Relaxed point defects in Zn2SnSiAs4 (I-4)

Each is one defect in a periodic cell, named by the atoms that it adds and removes. Nearby atoms may have rearranged, and its site needn't be the most stable one. Unless it was free, the lattice is the bulk crystal's, which may come from another functional.

One interstitial Si atom (As24Si7Sn6Zn12, charge +2), loosely relaxed in r2SCAN:
49
Lattice="2.8663 -8.599 -5.6779 2.8663 8.599 -5.6779 8.599 -2.8663 5.6779" pbc="T T T"
Zn 5.769 -0.008 -11.308
Zn 5.75 -2.865 -8.511
Zn 5.73 2.851 -8.513
Si 8.599 -0.04 -8.445
As 7.32 -4.256 -7.201
As 4.215 -1.46 -7.199
As 7.293 1.467 -7.188
As 4.19 4.279 -7.204
As 9.933 -1.479 -7.148
Sn 5.73 -5.666 -5.736
Zn 8.59 -2.87 -5.657
Zn 2.881 -2.821 -5.706
Sn 5.754 -0.006 -5.685
Zn 2.913 2.858 -5.691
Sn 5.713 5.705 -5.66
Sn 11.449 -0.016 -5.633
Zn 8.57 2.823 -5.629
As 7.138 -7.261 -4.162
As 4.241 -4.203 -4.195
As 10.048 -4.176 -4.18
As 7.193 -1.558 -4.168
As 12.943 -1.559 -4.17
As 4.304 1.543 -4.186
As 10.014 1.556 -4.154
As 7.191 4.174 -4.162
As 4.305 7.278 -4.148
Si 5.689 -2.849 -2.876
Zn 2.85 0.014 -2.919
Zn 8.633 -0.039 -2.872
Si 11.498 -2.859 -2.814
Si 5.738 2.862 -2.837
Zn 8.558 5.718 -2.826
Zn 8.454 -5.507 -2.744
As 4.315 -1.444 -1.579
As 10.225 4.402 -1.561
As 10.136 -7.168 -1.511
As 10.18 -1.388 -1.521
As 1.368 1.351 -1.483
As 7.115 1.414 -1.528
As 6.925 -4.247 -1.43
Zn 5.641 -0.1 -0.158
Sn 8.616 -2.832 -0.049
Sn 8.724 2.915 -0.047
As 10.046 -4.397 1.451
As 7.153 -1.322 1.539
As 10.121 1.291 1.512
Si 6.825 1.397 1.499
Si 8.626 -5.714 2.822
Si 8.683 -0.033 2.886

One interstitial Si atom (As24Si7Sn6Zn12, charge +3, atomic moments summing to 0.6 μB), relaxed in r2SCAN:
49
Lattice="2.8663 -8.599 -5.6779 2.8663 8.599 -5.6779 8.599 -2.8663 5.6779" pbc="T T T"
Zn 5.877 -2.831 -8.508
Si 8.59 -0.012 -8.5
As 7.269 -4.31 -7.163
As 9.938 -1.489 -7.211
As 4.209 -1.353 -7.174
As 7.28 1.477 -7.216
As 4.207 4.314 -7.213
Sn 5.712 -5.778 -5.682
Zn 14.32 -2.865 -5.661
Zn 8.517 -2.813 -5.747
Zn 2.994 2.861 -5.742
Zn 8.561 2.879 -5.684
Zn 2.876 -2.886 -5.617
Sn 11.322 -0.038 -5.57
Sn 5.857 0.079 -5.569
As 7.171 -7.333 -4.201
As 4.311 -4.196 -4.186
As 12.954 -1.494 -4.185
As 4.244 1.544 -4.152
As 7.162 4.188 -4.194
As 4.289 7.302 -4.2
As 10.099 -4.191 -4.124
As 7.245 -1.566 -4.126
As 9.958 1.606 -4.145
Zn 2.887 -0.061 -2.851
Si 5.717 2.889 -2.86
Zn 8.456 -5.781 -2.848
Zn 2.872 -5.691 -2.849
Si 11.472 -5.731 -2.823
Si 5.741 -2.875 -2.833
Si 11.488 -2.693 -2.794
Zn 8.591 0.041 -2.815
As 10.204 4.387 -1.578
As 10.124 -7.243 -1.514
As 7.038 -4.338 -1.506
As 4.442 -1.41 -1.526
As 10.108 -1.329 -1.462
As 1.344 1.327 -1.516
As 6.971 1.387 -1.542
Sn 8.61 2.881 -0.238
Sn 8.596 -2.888 -0.019
Sn 2.88 -2.842 -0.023
Zn 5.728 -0.024 0.005
As 10.061 -4.417 1.475
As 7.117 -1.369 1.464
As 9.983 1.338 1.543
Si 8.619 -5.72 2.816
Zn 5.717 -2.898 2.783
Si 8.577 -0.163 2.851

One interstitial Si atom (As24Si7Sn6Zn12, charge +1, atomic moments summing to 0.5 μB), loosely relaxed in r2SCAN:
49
Lattice="2.8663 -8.599 -5.6779 2.8663 8.599 -5.6779 8.599 -2.8663 5.6779" pbc="T T T"
Zn 5.784 -2.846 -8.526
Si 8.607 -0.023 -8.467
As 7.326 -4.262 -7.214
As 9.919 -1.472 -7.153
As 4.218 -1.446 -7.222
As 7.301 1.48 -7.198
As 4.201 4.281 -7.222
Sn 5.729 -5.665 -5.73
Zn 8.597 -2.875 -5.664
Zn 2.891 -2.788 -5.708
Sn 5.766 -0.007 -5.701
Zn 2.946 2.853 -5.713
Zn 8.588 2.853 -5.651
Sn 5.71 5.717 -5.67
Sn 11.449 -0.002 -5.647
As 7.164 -7.261 -4.151
As 4.239 -4.17 -4.218
As 10.055 -4.134 -4.166
As 7.192 -1.564 -4.181
As 12.958 -1.531 -4.182
As 4.309 1.528 -4.203
As 10.007 1.56 -4.165
As 7.195 4.186 -4.175
As 4.299 7.307 -4.173
Si 9.598 -7.428 -3.927
Zn 2.888 -5.725 -2.861
Si 5.689 -2.842 -2.873
Zn 2.84 0.003 -2.937
Zn 8.632 -0.033 -2.895
Si 5.745 2.858 -2.86
Zn 8.506 -5.447 -2.754
Si 11.508 -2.825 -2.833
Zn 8.562 5.686 -2.774
As 4.305 -1.437 -1.593
As 7.094 1.385 -1.577
As 10.179 -7.169 -1.486
As 10.186 -1.373 -1.532
As 1.38 1.342 -1.49
As 10.143 4.309 -1.484
As 6.953 -4.222 -1.434
Zn 5.633 -0.057 -0.211
Sn 8.618 -2.789 -0.013
Zn 11.46 5.721 0.006
Sn 8.598 2.787 0.063
As 10.025 -4.416 1.45
As 10.197 1.288 1.505
As 7.082 -1.298 1.57
Si 8.596 -5.713 2.842
Si 8.76 -0.03 2.864

One interstitial Sn atom (As24Si6Sn7Zn12, charge +4), loosely relaxed in r2SCAN:
49
Lattice="2.8663 -8.599 -5.6779 2.8663 8.599 -5.6779 8.599 -2.8663 5.6779" pbc="T T T"
Zn 5.739 -0.016 -11.298
Zn 5.628 -2.738 -8.551
Zn 5.737 2.852 -8.488
Si 8.502 -0.078 -8.362
As 7.293 -4.325 -7.169
As 9.99 -1.454 -7.208
As 4.198 4.26 -7.188
As 4.212 -1.452 -7.094
As 7.267 1.476 -7.139
Sn 5.429 -5.769 -5.745
Zn 8.666 -2.694 -5.66
Zn 8.613 2.847 -5.657
Sn 5.768 0.012 -5.621
Sn 11.445 0.009 -5.62
Zn 2.959 2.884 -5.637
Sn 8.63 -5.752 -5.365
As 6.922 -7.474 -4.319
As 10.293 -4.021 -4.262
As 4.204 -4.17 -4.158
As 12.945 -1.546 -4.151
As 7.233 4.21 -4.21
As 4.305 7.247 -4.159
As 7.194 -1.555 -4.121
As 4.282 1.518 -4.143
As 9.993 1.572 -4.133
Si 5.778 2.876 -2.95
Si 5.723 -2.905 -2.862
Zn 8.763 -0.144 -2.891
Zn 2.836 -0.032 -2.892
Si 11.594 -2.764 -2.653
Zn 8.541 -5.799 -2.646
As 4.366 -1.45 -1.604
As 1.216 1.317 -1.611
As 10.265 4.399 -1.601
As 10.144 -7.169 -1.498
As 7.018 -4.336 -1.511
As 7.135 1.468 -1.498
As 10.192 -1.392 -1.403
Zn 5.681 -0.186 -0.069
Zn 11.428 -5.728 -0.005
Sn 2.881 -2.888 -0.026
Sn 8.595 -2.899 -0.014
Sn 8.945 2.904 -0.02
As 10.052 -4.427 1.467
As 7.125 -1.331 1.452
As 10.14 1.252 1.595
Si 8.656 -5.744 2.829
Zn 5.756 -2.878 2.798
Si 8.531 -0.023 2.809

One interstitial Sn atom (As24Si6Sn7Zn12, charge +2), relaxed in r2SCAN:
49
Lattice="2.8663 -8.599 -5.6779 2.8663 8.599 -5.6779 8.599 -2.8663 5.6779" pbc="T T T"
Zn 5.727 -2.845 -8.476
Si 8.486 0.138 -8.389
As 4.067 4.134 -7.294
As 7.286 -4.245 -7.172
As 4.184 -1.438 -7.179
As 9.844 -1.383 -7.066
As 7.166 1.57 -7.118
Sn 5.528 5.641 -5.824
Sn 5.72 -5.686 -5.692
Zn 2.894 -2.842 -5.668
Zn 2.912 -8.522 -5.634
Zn 8.571 -2.898 -5.615
Sn 5.692 0.013 -5.644
As 4.276 -4.165 -4.169
As 10.031 -4.16 -4.156
As 7.184 -1.527 -4.176
As 12.915 -1.545 -4.188
As 9.979 1.562 -4.216
As 7.125 4.167 -4.201
As 7.181 -7.172 -4.114
As 4.25 1.55 -4.134
As 4.237 7.317 -4.125
Zn 2.854 -5.725 -2.91
Si 5.747 -2.855 -2.854
Zn 8.651 -0.033 -2.897
Si 11.45 2.827 -2.876
Zn 8.666 -5.68 -2.796
Si 11.482 -2.843 -2.822
Zn 2.837 0.009 -2.844
Si 5.692 2.885 -2.82
Zn 8.75 5.453 -2.649
As 7.187 1.509 -1.617
As 10.174 -7.107 -1.49
As 7.042 -4.324 -1.524
As 4.417 -1.395 -1.541
As 10.152 -1.397 -1.507
As 1.339 1.415 -1.49
As 10.303 4.23 -1.371
Zn 5.945 0.183 -0.143
Sn 8.635 -8.55 0.017
Zn 5.737 -5.694 -0.006
Sn 8.65 -2.934 -0.049
Zn 11.426 -0.034 0.056
Sn 8.622 2.868 0.07
As 10.068 -4.438 1.52
Sn 4.549 -1.441 1.467
As 7.306 -1.332 1.515
As 10.083 1.325 1.546
Si 8.652 0.05 2.91

One interstitial Sn atom (As24Si6Sn7Zn12, charge +1, atomic moments summing to 0.6 μB), relaxed in r2SCAN:
49
Lattice="2.8663 -8.599 -5.6779 2.8663 8.599 -5.6779 8.599 -2.8663 5.6779" pbc="T T T"
As 7.161 -1.173 -9.695
Zn 5.797 -2.811 -8.462
Si 8.462 0.245 -8.289
As 3.947 3.962 -7.49
As 7.323 -4.256 -7.161
As 4.209 -1.432 -7.175
As 9.846 -1.34 -7.074
As 7.138 1.681 -7.057
Sn 5.369 5.487 -5.936
Sn 5.755 -5.691 -5.673
Zn 2.902 -2.83 -5.671
Zn 8.612 -2.877 -5.633
Sn 5.703 0.037 -5.637
As 9.948 1.567 -4.256
As 10.044 -4.162 -4.156
As 4.304 -4.147 -4.184
As 12.932 -1.596 -4.238
As 7.206 -1.525 -4.195
As 7.182 -7.183 -4.081
As 4.256 1.555 -4.119
As 7.131 4.187 -4.145
Zn 2.885 -5.755 -3
Si 5.767 -2.834 -2.85
Zn 8.648 -0.022 -2.887
Si 11.424 2.807 -2.913
Zn 8.673 -5.683 -2.793
Si 11.499 -2.847 -2.824
Zn 2.869 -0.017 -2.832
Si 5.729 2.862 -2.795
Zn 8.776 5.57 -2.675
As 7.161 1.453 -1.55
As 10.207 -7.112 -1.501
As 7.059 -4.31 -1.518
As 4.419 -1.432 -1.537
As 10.153 -1.407 -1.503
As 1.372 1.412 -1.484
As 10.296 4.233 -1.405
Zn 5.913 0.115 -0.052
Sn 8.653 -8.545 0.015
Zn 5.726 -5.615 0.025
Sn 8.64 -2.906 -0.021
Zn 0.093 0.02 0.022
Zn 11.427 -0.029 0.062
Sn 8.637 2.867 0.06
Sn 4.271 -1.518 1.412
As 10.065 -4.44 1.517
As 7.269 -1.324 1.549
As 10.123 1.357 1.56
Si 8.689 0.035 2.893

As in place of one Zn atom (As25Si6Sn6Zn11, charge +3), relaxed in r2SCAN:
48
Lattice="2.8663 -8.599 -5.6779 2.8663 8.599 -5.6779 8.599 -2.8663 5.6779" pbc="T T T"
Zn 5.644 -2.918 -8.496
As 7.282 -4.255 -7.213
As 4.189 -1.48 -7.174
As 9.848 -1.463 -7.227
As 4.182 4.237 -7.195
As 7.26 1.485 -7.144
Zn 2.868 -2.875 -5.671
Zn 8.571 -2.86 -5.669
Sn 5.716 -0.009 -5.653
Zn 2.872 2.84 -5.673
Sn 5.767 -5.672 -5.621
As 7.203 -7.275 -4.183
As 4.278 -4.151 -4.165
As 9.986 -4.181 -4.178
As 7.203 -1.538 -4.168
As 12.901 -1.496 -4.165
As 4.266 1.556 -4.152
As 7.194 4.176 -4.154
As 4.27 7.229 -4.166
As 9.998 1.554 -4.146
Zn 2.914 -0.096 -2.879
Si 5.715 -8.503 -2.826
Zn 2.952 -5.698 -2.821
Zn 8.587 -5.731 -2.844
Si 5.765 -2.86 -2.835
Si 11.454 -2.937 -2.818
Zn 8.608 -0.02 -2.84
Si 5.732 2.861 -2.819
As 10.152 -7.119 -1.521
As 7.06 -4.336 -1.521
As 4.458 -1.397 -1.514
As 10.188 -1.398 -1.541
As 1.388 1.415 -1.546
As 7.067 1.397 -1.523
As 10.084 4.294 -1.53
Sn 8.532 -8.545 -0.088
Sn 2.928 -2.908 -0.076
Zn 5.756 -5.708 0.008
Sn 8.618 -2.874 -0.046
Zn 5.742 0.009 0.005
Sn 8.546 2.804 0.08
As 10.063 -4.411 1.477
As 7.148 -1.342 1.466
As 10.058 1.255 1.519
Si 8.666 -5.747 2.815
Zn 5.688 -2.791 2.788
Si 8.527 -0.009 2.828
As 8.596 -2.864 5.661

Zn in place of one As atom (As23Si6Sn6Zn13, charge +3), relaxed in r2SCAN:
48
Lattice="2.8663 -8.599 -5.6779 2.8663 8.599 -5.6779 8.599 -2.8663 5.6779" pbc="T T T"
Zn 5.748 -2.86 -8.502
Si 8.586 0.001 -8.521
Zn 5.711 2.862 -8.537
As 4.169 -1.51 -7.188
As 9.898 -1.468 -7.204
As 7.268 1.474 -7.223
As 4.186 4.292 -7.201
As 7.284 -4.287 -7.142
Sn 5.715 0.015 -5.753
Sn 5.685 -5.758 -5.686
Zn 2.861 -2.88 -5.66
Zn 8.636 -2.86 -5.669
Zn 14.261 -2.902 -5.653
Sn 11.436 -0.024 -5.695
Zn 8.542 2.881 -5.706
As 7.184 -7.251 -4.156
As 9.993 -4.264 -4.206
As 4.265 -4.19 -4.169
As 7.16 -1.513 -4.173
As 12.899 -1.548 -4.173
As 4.199 1.529 -4.237
As 9.975 1.584 -4.19
As 7.164 4.216 -4.215
As 4.262 7.266 -4.164
Zn 8.819 -0.185 -3.003
Si 5.564 2.985 -3.028
Si 5.742 -2.879 -2.853
Si 11.49 -2.945 -2.907
Zn 2.785 0.033 -2.878
Zn 8.604 -5.741 -2.817
Si 11.439 2.883 -2.842
Zn 8.558 5.717 -2.835
Zn 6.97 1.417 -1.773
As 4.451 -1.325 -1.597
As 10.128 -7.133 -1.481
As 7.037 -4.342 -1.516
As 10.203 -1.483 -1.51
As 1.276 1.346 -1.483
As 10.065 4.261 -1.487
Sn 2.851 -2.785 -0.064
Zn 11.415 0.053 -0.07
Sn 8.601 -2.903 -0.031
Sn 8.595 2.692 0.006
Zn 5.607 -0.197 0.206
As 10.043 -4.432 1.506
As 7.194 -1.385 1.541
As 10.093 1.249 1.592
Si 8.58 -0.013 2.897

Zn in place of one As atom (As23Si6Sn6Zn13, charge -1), loosely relaxed in r2SCAN:
48
Lattice="2.8663 -8.599 -5.6779 2.8663 8.599 -5.6779 8.599 -2.8663 5.6779" pbc="T T T"
Zn 5.737 -2.858 -8.506
Zn 5.738 2.864 -8.505
As 7.323 -4.253 -7.231
As 4.182 -1.458 -7.175
As 9.934 -1.454 -7.177
As 7.324 1.472 -7.199
As 4.161 4.271 -7.189
Zn 2.88 -8.542 -5.652
Sn 5.82 -5.738 -5.711
Zn 2.873 -2.881 -5.66
Zn 8.611 -2.88 -5.679
Sn 5.704 0.049 -5.703
Sn 11.407 0.037 -5.624
Zn 8.58 2.906 -5.642
As 7.319 -7.324 -4.267
As 4.229 1.64 -4.27
As 4.298 -4.235 -4.194
As 10.032 -4.14 -4.152
As 7.128 -1.575 -4.224
As 7.163 4.299 -4.242
As 4.279 7.32 -4.154
As 12.899 -1.515 -4.148
As 9.894 1.553 -4.056
Si 5.773 2.896 -2.958
Si 5.804 -8.579 -2.868
Zn 8.63 -5.722 -2.874
Zn 2.905 0.053 -2.896
Si 5.711 -2.892 -2.843
Si 11.465 -2.861 -2.815
Zn 8.546 -0.216 -2.806
Si 11.431 2.887 -2.783
Zn 8.631 5.665 -2.769
As 4.437 -1.374 -1.554
Zn 6.953 1.407 -1.621
As 10.134 -7.143 -1.482
As 7.056 -4.348 -1.522
As 10.146 -1.431 -1.467
As 1.356 1.412 -1.497
As 10.168 4.315 -1.402
Sn 2.835 -2.786 -0.064
Zn 5.972 -0.155 -0.072
Sn 8.607 -2.911 0.022
Zn 11.371 0.079 0
Sn 8.465 2.798 -0.043
As 10.063 -4.446 1.535
As 7.188 -1.398 1.593
As 10.024 1.378 1.551
Si 8.631 0.005 2.872

Zn in place of one As atom (As23Si6Sn6Zn13, charge -3), relaxed in r2SCAN:
48
Lattice="2.8663 -8.599 -5.6779 2.8663 8.599 -5.6779 8.599 -2.8663 5.6779" pbc="T T T"
Zn 5.7 -2.845 -8.57
Zn 5.7 2.845 -8.514
As 7.244 -4.212 -7.261
As 4.166 -1.474 -7.2
As 9.92 -1.451 -7.18
As 7.244 1.452 -7.157
As 4.141 4.272 -7.208
Sn 5.808 -5.738 -5.717
Zn 2.873 -2.908 -5.685
Zn 8.606 -2.919 -5.696
Sn 5.673 0 -5.658
Zn 8.542 2.872 -5.605
As 4.184 1.605 -4.253
As 7.246 -7.336 -4.223
As 4.285 -4.243 -4.182
As 10.059 -4.213 -4.212
As 7.174 -1.602 -4.221
As 12.884 -1.549 -4.172
As 7.1 4.222 -4.181
As 4.286 7.312 -4.186
As 9.914 1.504 -4.086
Zn 8.633 -5.739 -2.902
Si 5.727 -2.893 -2.851
Zn 2.894 0 -2.885
Si 5.741 -8.571 -2.823
Si 11.429 -2.895 -2.841
Si 5.672 2.842 -2.844
Si 11.41 2.88 -2.816
Zn 8.595 5.662 -2.8
Zn 8.487 -0.07 -2.731
Zn 6.907 1.319 -1.692
As 10.191 -7.172 -1.55
As 7.034 -4.384 -1.514
As 4.463 -1.376 -1.527
As 10.121 -1.445 -1.546
As 1.349 1.392 -1.507
As 10.143 4.299 -1.433
Sn 8.417 2.656 -0.178
Sn 2.857 -2.827 -0.068
Zn 11.458 -11.447 0.004
Sn 8.573 -8.534 0.013
Sn 8.593 -2.899 -0.012
Zn 5.905 -0.01 -0.033
Zn 11.363 0.02 -0.05
As 10.049 -4.459 1.501
As 10.026 1.356 1.468
As 7.156 -1.384 1.553
Si 8.657 -0.018 2.815

Zn in place of one As atom (As23Si6Sn6Zn13, charge +2, atomic moments summing to 0.6 μB), loosely relaxed in r2SCAN:
48
Lattice="2.8663 -8.599 -5.6779 2.8663 8.599 -5.6779 8.599 -2.8663 5.6779" pbc="T T T"
Zn 5.761 -2.868 -8.494
Si 8.585 0 -8.521
As 7.301 -4.314 -7.168
As 4.171 -1.506 -7.197
As 9.899 -1.469 -7.206
As 7.266 1.47 -7.219
As 4.183 4.3 -7.21
Sn 5.702 -5.753 -5.69
Zn 2.862 -2.879 -5.66
Zn 8.624 -2.873 -5.683
Zn 14.261 -2.903 -5.661
Sn 5.697 0.016 -5.748
Sn 11.435 -0.018 -5.693
Zn 8.544 2.884 -5.704
As 4.163 1.536 -4.283
As 7.188 -7.25 -4.152
As 4.276 -4.188 -4.171
As 10.003 -4.233 -4.202
As 7.147 -1.523 -4.194
As 12.9 -1.543 -4.174
As 9.968 1.583 -4.186
As 7.148 4.211 -4.223
As 4.259 7.275 -4.168
Zn 8.792 -0.192 -3.018
Si 5.587 2.904 -3.032
Zn 2.847 -5.732 -2.86
Si 11.483 -2.923 -2.889
Zn 2.801 0.027 -2.884
Zn 8.615 -5.724 -2.824
Si 5.743 -2.874 -2.845
Si 11.43 2.884 -2.832
Zn 8.563 5.695 -2.829
Zn 6.991 1.438 -1.74
As 4.452 -1.325 -1.586
As 10.133 -7.137 -1.487
As 7.04 -4.337 -1.515
As 10.179 -1.462 -1.515
As 1.287 1.349 -1.481
As 10.06 4.256 -1.472
Sn 2.852 -2.791 -0.053
Zn 11.406 0.069 -0.069
Sn 8.606 -2.901 -0.022
Sn 8.564 2.678 0.024
Zn 5.617 -0.206 0.214
As 10.037 -4.437 1.507
As 7.203 -1.383 1.553
As 10.097 1.275 1.593
Si 8.604 -0.011 2.897

Zn in place of one As atom (As23Si6Sn6Zn13, charge -2, atomic moments summing to 0.5 μB), relaxed in r2SCAN:
48
Lattice="2.8663 -8.599 -5.6779 2.8663 8.599 -5.6779 8.599 -2.8663 5.6779" pbc="T T T"
Zn 5.7 -2.861 -8.545
Zn 5.716 2.849 -8.517
As 7.269 -4.231 -7.253
As 4.167 -1.469 -7.195
As 9.917 -1.457 -7.187
As 7.277 1.454 -7.183
As 4.142 4.262 -7.208
Zn 2.862 -8.578 -5.671
Sn 5.805 -5.744 -5.722
Zn 2.871 -2.902 -5.681
Zn 8.604 -2.909 -5.695
Sn 5.685 0.013 -5.681
Sn 11.414 0.04 -5.651
Zn 8.557 2.876 -5.626
As 7.27 -7.338 -4.253
As 4.193 1.61 -4.269
As 4.288 -4.246 -4.196
As 10.038 -4.184 -4.185
As 7.149 -1.602 -4.228
As 12.889 -1.54 -4.169
As 7.12 4.247 -4.216
As 4.274 7.301 -4.176
As 9.899 1.509 -4.076
Si 5.76 -8.582 -2.855
Zn 8.621 -5.739 -2.896
Si 5.715 -2.901 -2.855
Zn 2.885 0.017 -2.893
Si 5.703 2.865 -2.902
Si 11.441 -2.882 -2.835
Si 11.412 2.872 -2.812
Zn 8.598 5.662 -2.799
Zn 8.476 -0.146 -2.74
Zn 6.923 1.358 -1.667
As 10.152 -7.163 -1.52
As 7.036 -4.378 -1.522
As 4.438 -1.389 -1.549
As 10.122 -1.448 -1.519
As 1.34 1.396 -1.506
As 10.143 4.301 -1.434
Sn 2.837 -2.821 -0.073
Zn 5.921 -0.096 -0.06
Sn 8.429 2.729 -0.116
Sn 8.596 -2.915 -0.005
Zn 11.355 0.037 -0.036
As 10.049 -4.462 1.509
As 10.012 1.359 1.5
As 7.166 -1.398 1.56
Si 8.633 -0.012 2.837

Zn in place of one Si atom (As24Si5Sn6Zn13, charge -2), relaxed in r2SCAN:
48
Lattice="2.8663 -8.599 -5.6779 2.8663 8.599 -5.6779 8.599 -2.8663 5.6779" pbc="T T T"
Zn 5.761 -2.882 -8.466
Zn 5.722 2.862 -8.483
As 7.262 -4.239 -7.154
As 4.174 -1.481 -7.215
As 9.911 -1.47 -7.192
As 7.281 1.45 -7.165
As 4.178 4.287 -7.164
Sn 5.744 -5.674 -5.687
Zn 2.864 -2.871 -5.67
Zn 8.534 -2.853 -5.668
Sn 5.666 0.007 -5.674
Sn 11.451 -0.002 -5.683
Zn 2.869 8.586 -5.67
As 7.181 -7.284 -4.192
As 10.028 -4.189 -4.224
As 12.917 -1.551 -4.166
As 7.17 -1.512 -4.163
As 4.24 1.527 -4.204
As 9.989 1.543 -4.177
As 7.226 4.21 -4.2
As 4.287 7.266 -4.171
As 4.255 -4.187 -4.141
Zn 8.625 -5.738 -2.894
Zn 2.863 0.005 -2.918
Si 5.73 -8.592 -2.836
Si 11.455 -2.892 -2.846
Si 5.724 -2.839 -2.838
Zn 8.577 0.004 -2.793
Zn 5.733 2.864 -2.83
Si 11.449 2.853 -2.828
As 7.073 -4.326 -1.562
As 10.154 -7.149 -1.518
As 4.416 -1.365 -1.523
As 10.142 -1.422 -1.548
As 1.338 1.398 -1.491
As 7.084 1.369 -1.482
As 10.136 4.307 -1.495
Zn 5.74 -5.67 -0.009
Sn 2.928 -2.866 0.006
Sn 8.591 -2.866 -0.016
Zn 11.463 -0.055 -0.008
Zn 5.798 -0.005 0.016
Sn 8.605 2.786 -0.007
As 10.025 -4.433 1.501
As 7.17 -1.334 1.548
As 10.102 1.308 1.526
Zn 5.728 -2.894 2.804
Si 8.641 -0.005 2.852

Zn in place of one Si atom (As24Si5Sn6Zn13, charge -1, atomic moments summing to 0.6 μB), relaxed in r2SCAN:
48
Lattice="2.8663 -8.599 -5.6779 2.8663 8.599 -5.6779 8.599 -2.8663 5.6779" pbc="T T T"
Zn 5.769 -2.894 -8.476
Si 8.593 0.004 -8.512
Zn 5.724 2.864 -8.484
As 4.171 -1.489 -7.215
As 9.91 -1.471 -7.187
As 7.281 1.455 -7.165
As 4.177 4.284 -7.163
As 7.28 -4.247 -7.129
Sn 5.738 -5.686 -5.681
Zn 2.862 -2.871 -5.671
Zn 8.556 -2.848 -5.659
Sn 5.666 0.008 -5.695
Sn 11.456 -0.004 -5.689
Zn 2.87 8.586 -5.668
As 7.183 -7.283 -4.174
As 10.027 -4.191 -4.21
As 7.161 -1.507 -4.166
As 12.925 -1.545 -4.164
As 4.234 1.515 -4.198
As 9.984 1.543 -4.178
As 7.237 4.224 -4.193
As 4.284 7.256 -4.163
As 4.248 -4.188 -4.142
Zn 8.627 -5.739 -2.886
Si 11.461 -2.885 -2.858
Zn 2.856 0.004 -2.912
Zn 5.737 2.87 -2.877
Si 5.721 -2.844 -2.844
Zn 8.567 0.017 -2.818
Si 11.45 2.852 -2.837
As 7.069 -4.328 -1.561
As 10.155 -7.145 -1.514
As 4.417 -1.363 -1.523
As 10.138 -1.414 -1.545
As 1.336 1.393 -1.489
As 7.06 1.366 -1.458
As 10.146 4.31 -1.494
Zn 5.739 -5.669 -0.016
Sn 2.927 -2.864 -0.008
Sn 8.592 -2.869 -0.023
Zn 5.78 -0.015 0.033
Zn 11.462 -0.049 -0.018
Sn 8.609 2.799 -0.014
As 10.03 -4.43 1.504
As 7.174 -1.34 1.549
As 10.109 1.304 1.529
Zn 5.735 -2.883 2.814
Si 8.638 -0.003 2.851

Zn in place of one Sn atom (As24Si6Sn5Zn13, charge -2), relaxed in r2SCAN:
48
Lattice="2.8663 -8.599 -5.6779 2.8663 8.599 -5.6779 8.599 -2.8663 5.6779" pbc="T T T"
Zn 5.733 -0.001 -11.337
Zn 5.677 -2.823 -8.474
Si 8.57 0.046 -8.472
Zn 5.801 2.816 -8.472
As 7.286 -4.255 -7.196
As 9.909 -1.459 -7.191
As 4.191 4.262 -7.189
As 4.267 -1.362 -7.099
As 7.204 1.35 -7.098
Sn 5.731 -5.715 -5.687
Zn 2.919 -2.826 -5.715
Zn 5.737 -0.01 -5.675
Sn 11.463 -0.012 -5.672
Zn 8.558 2.823 -5.727
Zn 8.56 -2.828 -5.627
Zn 2.909 2.829 -5.628
As 7.091 -1.481 -4.257
As 4.384 1.473 -4.272
As 7.183 -7.286 -4.179
As 4.271 -4.186 -4.162
As 10.013 -4.171 -4.172
As 9.998 1.545 -4.175
As 7.184 4.163 -4.18
As 4.288 7.28 -4.159
As 12.92 -1.552 -4.15
Zn 8.599 -5.734 -2.85
Si 5.778 -2.84 -2.876
Zn 8.566 -0.077 -2.896
Zn 2.922 0.06 -2.904
Si 5.676 2.842 -2.874
Si 11.499 -2.911 -2.787
Zn 8.582 5.719 -2.845
As 10.154 -7.139 -1.5
As 7.04 -4.334 -1.515
As 4.423 -1.408 -1.53
As 10.162 -1.4 -1.515
As 1.322 1.398 -1.518
As 7.047 1.403 -1.545
As 10.147 4.314 -1.504
Sn 2.874 -2.86 -0.006
Sn 8.611 -2.878 -0.02
Zn 5.734 0.006 -0.01
Sn 8.574 2.851 -0.001
As 10.069 -4.414 1.507
As 7.145 -1.331 1.499
As 10.06 1.317 1.506
Si 8.607 -5.74 2.839
Si 8.598 0.001 2.843

Si in place of one Zn atom (As24Si7Sn6Zn11, charge +2), relaxed in r2SCAN:
48
Lattice="2.8663 -8.599 -5.6779 2.8663 8.599 -5.6779 8.599 -2.8663 5.6779" pbc="T T T"
Zn 5.673 -2.903 -8.516
As 7.267 -4.268 -7.205
As 4.19 -1.48 -7.184
As 9.861 -1.463 -7.225
As 7.257 1.482 -7.165
As 4.185 4.244 -7.197
Zn 2.867 -2.873 -5.672
Zn 8.57 -2.862 -5.675
Sn 5.718 -0.007 -5.665
Zn 2.873 2.843 -5.672
Sn 5.748 -5.705 -5.637
As 7.198 -7.281 -4.178
As 4.281 -4.161 -4.169
As 9.994 -4.184 -4.182
As 12.942 -1.552 -4.227
As 7.198 -1.539 -4.169
As 4.267 1.546 -4.154
As 7.187 4.191 -4.152
As 4.233 7.276 -4.214
As 10.012 1.561 -4.146
Zn 2.894 -0.059 -2.852
Si 5.704 -8.533 -2.842
Zn 2.917 -5.715 -2.85
Zn 8.587 -5.729 -2.846
Si 5.757 -2.86 -2.833
Si 11.473 -2.92 -2.842
Zn 8.613 -0.014 -2.844
Si 5.729 2.865 -2.827
As 10.148 -7.124 -1.521
As 7.054 -4.335 -1.515
As 4.449 -1.396 -1.509
As 10.191 -1.405 -1.545
As 1.319 1.367 -1.479
As 7.072 1.408 -1.525
As 10.144 4.343 -1.472
Sn 8.551 -8.564 -0.07
Sn 2.901 -2.889 -0.059
Zn 5.74 -5.716 0.013
Sn 8.623 -2.871 -0.041
Zn 5.75 0.016 0
Sn 8.573 2.823 0.059
As 10.069 -4.405 1.489
As 7.151 -1.336 1.471
As 10.054 1.257 1.524
Si 8.656 -5.725 2.839
Zn 5.716 -2.813 2.806
Si 8.542 -0.024 2.848
Si 8.596 -2.87 5.67
